Relaxed surfaces of TaCsF6 (R-3)

Miller indices refer to the conventional cell with roughly a = 7.8 Å, c = 8.1 Å. A slab's termination, or an adsorbate's site, needn't be the most stable one. Unless it was free, the lattice is the bulk crystal's, which may come from another functional.

A (11-20) slab (3 Cs, 18 F and 3 Ta atoms), relaxed in r2SCAN+rVV10:
24
Lattice="5.1919 0 0 -1.1423 6.832 0 0 0 27.1438" pbc="T T F"
F 0.811 0.88 8.231
F 2.496 6.413 8.694
F -0.436 5.126 9.197
Ta 0 0 9.696
Cs 2.021 3.421 9.719
F 4.459 1.695 10.206
F 1.558 0.382 10.738
F 3.237 6.012 11.225
F 0.272 4.208 12.055
F 3.049 3.056 12.552
F 0.099 1.7 13.084
Cs 2.596 0 13.572
Ta -0.571 3.416 13.572
F 3.951 5.132 14.059
F 1 3.776 14.592
F 3.778 2.624 15.089
F 0.813 0.82 15.919
F 2.491 6.45 16.406
F -0.41 5.137 16.938
Ta 0 0 17.447
Cs 2.028 3.411 17.425
F 4.486 1.705 17.947
F 1.553 0.419 18.449
F 3.239 5.952 18.913

A (14-50) slab (8 Cs, 48 F and 8 Ta atoms), relaxed in r2SCAN+rVV10 with the first 32 atoms held:
64
Lattice="7.942 0 0 2.6473 11.8165 0 0 0 29.2923" pbc="T T F"
F 6.821 1.766 12.331
F 1.121 3.309 12.325
F 6.821 11.671 12.447
F 9.063 8.585 12.46
Cs 3.971 10.128 12.453
Ta 7.942 10.128 12.453
F 4.174 5.131 12.582
F 6.415 6.674 12.576
F 6.821 9.362 13.793
F 9.063 10.905 13.786
F 6.415 4.365 13.922
Cs 1.324 5.908 13.915
Ta 5.295 5.908 13.915
F 4.174 7.451 13.909
F 1.527 0.911 14.044
F 3.768 2.454 14.038
F 6.415 6.685 15.248
F 4.174 5.142 15.255
F 3.768 0.145 15.383
Ta 2.647 1.688 15.377
Cs 6.618 1.688 15.377
F 1.527 3.231 15.371
F 9.469 8.507 15.506
F 3.768 10.05 15.5
F 1.527 0.922 16.717
F 3.768 2.465 16.71
F 3.768 7.741 16.845
Ta 2.647 9.284 16.839
Cs 6.618 9.284 16.839
F 9.469 10.827 16.833
F 6.821 4.287 16.968
F 9.063 5.83 16.962
F 1.669 6.032 8.214
F 3.998 7.494 8.238
Ta 2.818 6.759 9.529
F 3.942 5.202 9.551
Cs 6.807 6.765 9.579
F 9.662 8.304 9.565
F 6.769 1.83 9.672
F 1.147 3.265 9.661
F 1.716 5.975 10.888
F 3.943 7.542 10.879
F 1.12 0.976 10.988
Ta 7.945 2.525 10.98
Cs 3.968 2.559 11.008
F 6.866 4.112 10.987
F 6.798 9.357 11.124
F 9.043 10.899 11.126
F 9.488 8.514 18.166
F 3.791 10.056 18.168
F 1.076 3.485 18.306
Cs 3.974 5.037 18.285
Ta 7.939 5.071 18.313
F 6.822 6.62 18.304
F 3.999 0.055 18.413
F 6.226 1.621 18.404
F 6.795 4.332 19.632
F 9.115 5.767 19.62
Cs 1.135 0.831 19.713
F 4 2.394 19.742
F 8.869 11.109 19.728
Ta 5.124 0.838 19.763
F 3.944 0.103 21.054
F 6.272 1.565 21.079

A (01-12) slab (3 Cs, 18 F and 3 Ta atoms), relaxed in r2SCAN+rVV10:
24
Lattice="5.1919 0 0 0 7.7357 0 0 0 26.6288" pbc="T T F"
F 4.25 4.409 8.247
F 2.741 2.3 9.113
F 1.962 4.925 9.566
Cs 0.855 0.002 9.922
Ta 3.506 3.864 9.888
F 5.075 2.844 10.316
F 4.343 5.367 10.748
F 3.588 0.462 11.589
F 2.813 3.371 11.608
F 2.069 6.222 12.521
F 1.338 1.008 12.922
Ta 2.907 0 13.314
Cs 0.311 3.868 13.314
F 4.476 6.727 13.707
F 3.745 1.514 14.107
F 3.002 4.365 15.021
F 2.227 7.274 15.039
F 1.472 2.369 15.881
F 0.74 4.892 16.312
Ta 2.309 3.871 16.741
Cs 4.96 7.734 16.707
F 3.853 2.81 17.063
F 3.074 5.435 17.515
F 1.565 3.327 18.382

A (10-10) slab (5 Cs, 30 F and 5 Ta atoms), relaxed in r2SCAN+rVV10 with the first 14 atoms held:
40
Lattice="7.7357 0 0 0 7.942 0 0 0 28.2326" pbc="T T F"
F 6.222 1.527 12.181
F 4.367 4.174 12.656
F 1.015 1.527 13.045
F 2.853 6.415 12.954
F 7.237 3.768 13.343
F 5.382 6.415 13.819
Cs 3.868 1.324 14.116
Ta 3.868 5.295 14.116
F 2.354 4.174 14.414
F 0.499 6.821 14.889
F 6.721 1.121 15.187
F 4.883 4.174 15.279
F 3.369 6.415 15.576
F 1.514 1.121 16.052
F 4.361 6.612 8.243
F 2.924 1 8.493
F 5.404 0.947 9.402
Cs 3.882 3.8 9.698
Ta 3.878 7.789 9.65
F 2.353 6.666 9.957
F 0.522 1.543 10.434
F 6.72 3.775 10.718
F 4.899 6.663 10.828
F 3.361 0.948 11.133
F 1.508 3.782 11.567
Ta 0 2.641 11.878
Cs 0.006 6.639 11.879
Ta 0 0.007 16.354
Cs 7.729 3.95 16.354
F 6.228 6.807 16.665
F 4.375 1.699 17.1
F 2.837 3.927 17.405
F 1.015 6.814 17.514
F 7.214 1.104 17.799
F 5.383 3.923 18.276
Cs 3.853 6.789 18.535
Ta 3.858 2.8 18.583
F 2.332 1.701 18.83
F 4.811 1.647 19.739
F 3.374 3.978 19.99

A (3-2-12) slab (5 Cs, 30 F and 5 Ta atoms), relaxed in r2SCAN+rVV10:
40
Lattice="6.9268 0 0 0.8562 9.2771 0 0 0 28.727" pbc="T T F"
F 2.543 6.811 8.211
Cs 2.166 2.195 10.14
F 3.32 5.01 10.092
Ta 2.608 6.808 10.086
F 4.413 7.408 10.097
F 0.864 6.046 10.195
F 1.984 8.605 10.153
F 5.114 0.963 10.315
F 2.702 6.78 12.012
F 3.408 0.216 12.246
Ta 5.218 0.813 12.204
F 7.021 1.455 12.157
Cs 5.632 5.493 12.231
F 6.731 8.31 12.168
F 4.574 2.617 12.281
F 1.627 4.017 12.458
F 5.32 0.774 14.111
F 2.427 2.24 14.342
F 3.543 4.664 14.29
F 6.886 3.381 14.437
Ta 1.751 4.023 14.363
F 1.075 5.805 14.384
Cs 2.179 8.661 14.363
F 5.109 7.271 14.616
F 1.875 4.028 16.269
F 5.855 5.428 16.446
Cs 4.797 2.552 16.496
Ta 5.211 7.232 16.523
F 7.02 7.829 16.481
F 3.408 6.59 16.57
F 4.554 9.012 16.559
F 0.8 1.265 16.715
F 5.314 7.082 18.412
F 2.638 1.999 18.532
F 6.016 0.637 18.63
Ta 0.894 1.237 18.641
F 7.109 3.035 18.635
Cs 1.336 5.85 18.587
F 2.374 8.717 18.574
F 0.959 1.234 20.516

A (12-32) slab (5 Cs, 30 F and 5 Ta atoms), relaxed in r2SCAN+rVV10:
40
Lattice="6.9268 0 0 -0.8562 9.2771 0 0 0 28.176" pbc="T T F"
F 1.067 3.28 8.289
F 1.695 0.715 9.066
F 3.541 2.728 9.281
Ta 1.749 2.448 9.837
Cs 1.312 7.083 9.868
F 3.702 9.16 10.292
F -0.003 2.265 10.562
F 1.859 4.203 10.653
F 4.305 6.729 11.105
F -0.748 8.649 11.359
F 2.453 1.728 11.48
Ta 4.362 8.468 11.923
Cs 4.769 3.799 11.963
F 0.234 5.965 12.441
F 2.56 8.221 12.504
F 5.309 0.908 12.73
F 0.777 3.505 13.348
F 2.693 5.434 13.482
F 4.997 7.697 13.552
Cs 1.323 0.616 14.088
Ta 0.895 5.255 14.088
F 3.72 2.812 14.624
F 6.024 5.075 14.694
F 1.013 7.004 14.828
F 4.263 0.324 15.446
F 6.157 2.288 15.672
F 1.556 4.544 15.735
Cs 3.947 6.71 16.213
Ta 4.354 2.041 16.253
F -0.663 8.781 16.696
F 2.538 1.86 16.817
F 4.412 3.78 17.071
F -0.069 6.306 17.523
F 1.793 8.244 17.614
F 5.014 1.349 17.884
Cs 0.477 3.426 18.308
Ta 0.041 8.061 18.339
F 5.175 7.781 18.895
F 0.951 0.517 19.11
F 0.723 7.229 19.887

A (0001) slab (8 Cs, 48 F and 8 Ta atoms), relaxed in r2SCAN+rVV10 with the first 18 atoms held:
64
Lattice="7.7357 0 0 0 13.3987 0 0 0 26.9693" pbc="T T F"
Ta 0 0 12.161
Ta 3.868 6.699 12.161
F 7.237 1.46 13.282
F 2.853 5.537 13.282
F 5.382 6.402 13.282
F 3.369 8.159 13.282
F 6.721 12.236 13.282
F 1.514 13.101 13.282
Cs 0 4.466 13.485
Cs 3.868 11.166 13.485
F 4.367 0.773 13.688
F 2.354 2.531 13.688
F 4.883 3.395 13.688
F 0.499 7.472 13.688
F 6.222 9.23 13.688
F 1.015 10.095 13.688
Ta 3.868 2.233 14.808
Ta 0 8.932 14.808
F 4.373 10.198 8.095
Cs 7.564 0.094 8.296
F 0.775 5.601 8.365
F 0.642 2.883 8.537
F 6.1 4.303 8.521
F 2.219 11.812 8.451
F 4.702 12.836 8.538
Ta 3.806 11.385 9.437
Ta 7.693 4.382 9.533
F 2.836 10.077 10.409
F 5.384 10.987 10.431
F 7.148 5.84 10.635
F 1.498 4.18 10.659
Cs 3.877 2.323 10.791
F 6.796 3.193 10.767
F 3.338 12.672 10.782
Cs 7.718 8.848 10.856
F 6.222 0.337 11.04
F 1.042 1.108 11.007
F 0.432 11.928 11.017
F 4.371 5.22 11.083
F 2.327 7.011 11.094
F 4.89 7.895 11.092
F 5.382 1.896 15.929
F 6.713 7.737 15.878
F 1.541 8.621 15.875
F 7.233 10.412 15.886
F 2.826 1.125 15.962
F 3.436 3.704 15.952
Cs 3.886 6.784 16.114
F 0.53 2.96 16.187
F 4.808 12.439 16.203
Cs 7.727 13.309 16.178
F 4.455 9.792 16.335
F 2.37 11.452 16.311
F 6.219 4.645 16.538
F 1.032 5.555 16.56
Ta 3.911 11.25 17.436
Ta 0.062 4.247 17.532
F 6.902 2.796 18.432
F 5.503 11.328 18.448
F 3.226 12.749 18.433
F 1.649 3.82 18.519
F 3.093 10.031 18.604
Cs 4.04 2.139 18.673
F 7.23 5.434 18.874
